Relaxed crystal structures

K6CuSi2O8 (P-1), relaxed in r2SCAN:
{"group": "P-1", "cell": {"a": 6.172, "b": 6.673, "c": 7.498, "alpha": 83.28, "beta": 87.5, "gamma": 69.87}, "sites": [["K", "2i", 0.1994, 0.1954, 0.5254], ["K", "2i", 0.2738, 0.3136, 0.0596], ["K", "2i", 0.3462, 0.67, 0.3348], ["Cu", "1a", 0, 0, 0], ["Si", "2i", 0.2188, 0.74, 0.7685], ["O", "2i", 0.0188, 0.0421, 0.2526], ["O", "2i", 0.1681, 0.5319, 0.7142], ["O", "2i", 0.2542, 0.7292, 0.9895], ["O", "2i", 0.4364, 0.7756, 0.658]]}

K2Cu2TeO6 (C2/m), relaxed in r2SCAN:
{"group": "C2/m", "cell": {"a": 5.837, "b": 8.731, "c": 6.706, "beta": 112.94}, "sites": [["Te", "2a", 0, 0, 0], ["Cu", "4g", 0, 0.6656, 0], ["K", "4h", 0, 0.1816, 0.5], ["O", "8j", 0.1818, 0.1622, 0.1883], ["O", "4i", 0.7467, 0, 0.1355]]}

KCuMnTe2 (I-4m2), relaxed in r2SCAN:
{"group": "I-4m2", "cell": {"a": 4.294, "c": 15.026}, "sites": [["K", "2a", 0, 0, 0], ["Cu", "2c", 0, 0.5, 0.25], ["Mn", "2d", 0, 0.5, 0.75], ["Te", "4e", 0, 0, 0.3588]]}

KMn2CuAs2 (I41md), relaxed in r2SCAN:
{"group": "I4_1md", "cell": {"a": 4.314, "c": 26.217}, "sites": [["Mn", "4a", 0, 0, 0], ["Mn", "4a", 0, 0, 0.5016], ["As", "4a", 0, 0, 0.8053], ["As", "4a", 0, 0, 0.1963], ["Cu", "4a", 0, 0, 0.1017], ["K", "4a", 0, 0, 0.6463]]}

KMn2CuSb2 (I41md), relaxed in r2SCAN:
{"group": "I4_1md", "cell": {"a": 4.597, "c": 27.922}, "sites": [["Mn", "4a", 0, 0, 0], ["Mn", "4a", 0, 0, 0.5002], ["Sb", "4a", 0, 0, 0.8057], ["Sb", "4a", 0, 0, 0.1941], ["Cu", "4a", 0, 0, 0.0998], ["K", "4a", 0, 0, 0.6468]]}

K3CuMn2Te4 (Cm), relaxed in r2SCAN:
{"group": "Cm", "cell": {"a": 9.316, "b": 9.196, "c": 9.197, "beta": 121.33}, "sites": [["Cu", "2a", 0, 0, 0], ["Mn", "4b", 0.2665, 0.263, 0.0022], ["Te", "4b", 0.1116, 0.2408, 0.1859], ["Te", "2a", 0.1588, 0, 0.8194], ["Te", "2a", 0.6643, 0, 0.7847], ["K", "2a", 0.4409, 0, 0.3194], ["K", "4b", 0.8295, 0.2617, 0.6417]]}

KCu2O3 (I41/amd), relaxed in r2SCAN:
{"group": "I4_1/amd", "origin": 2, "cell": {"a": 5.627, "c": 10.393}, "sites": [["K", "4a", 0, 0.75, 0.125], ["Cu", "8d", 0, 0, 0.5], ["O", "4b", 0, 0.25, 0.375], ["O", "8e", 0, 0.25, 0.1368]]}

KCuCoO3 (C2/c), relaxed in r2SCAN:
{"group": "C2/c", "cell": {"a": 7.93, "b": 7.993, "c": 6.631, "beta": 128.04}, "sites": [["Cu", "4a", 0, 0, 0], ["Co", "4d", 0.25, 0.25, 0.5], ["K", "4e", 0, 0.6276, 0.25], ["O", "4e", 0, 0.1337, 0.25], ["O", "8f", 0.7526, 0.1292, 0.7749]]}

KCuMnO3 (C2/c), relaxed in r2SCAN:
{"group": "C2/c", "cell": {"a": 7.627, "b": 8.303, "c": 7.185, "beta": 134.24}, "sites": [["Cu", "4a", 0, 0, 0], ["Mn", "4d", 0.25, 0.25, 0.5], ["K", "4e", 0, 0.6361, 0.25], ["O", "4e", 0, 0.0968, 0.25], ["O", "8f", 0.7243, 0.1381, 0.7586]]}

KCuGaO3 (C2/c), relaxed in r2SCAN:
{"group": "C2/c", "cell": {"a": 7.531, "b": 8.384, "c": 7.261, "beta": 135.05}, "sites": [["Cu", "4a", 0, 0, 0], ["Ga", "4d", 0.25, 0.25, 0.5], ["K", "4e", 0, 0.6364, 0.25], ["O", "4e", 0, 0.0816, 0.25], ["O", "8f", 0.716, 0.1443, 0.7575]]}

KMn2CuAs2 (I4/mmm), relaxed in r2SCAN:
{"group": "I4/mmm", "cell": {"a": 4.402, "c": 14.241}, "sites": [["K", "2a", 0, 0, 0], ["Mn", "4d", 0, 0.5, 0.25], ["Cu", "2b", 0, 0, 0.5], ["As", "4e", 0, 0, 0.342]]}

KCuNiO3 (C2/c), relaxed in r2SCAN:
{"group": "C2/c", "cell": {"a": 7.98, "b": 7.923, "c": 6.697, "beta": 129.05}, "sites": [["Cu", "4a", 0, 0, 0], ["Ni", "4d", 0.25, 0.25, 0.5], ["K", "4e", 0, 0.6253, 0.25], ["O", "4e", 0, 0.1271, 0.25], ["O", "8f", 0.7529, 0.1349, 0.7756]]}

KCuNiO3 (P4122), relaxed in r2SCAN:
{"group": "P4_122", "cell": {"a": 5.624, "c": 10.405}, "sites": [["Cu", "4a", 0, 0.2649, 0], ["Ni", "4b", 0.5, 0.2648, 0], ["K", "4c", 0.243, 0.243, 0.375], ["O", "4c", 0.7399, 0.7399, 0.375], ["O", "8d", 0.7368, 0.2589, 0.8879]]}
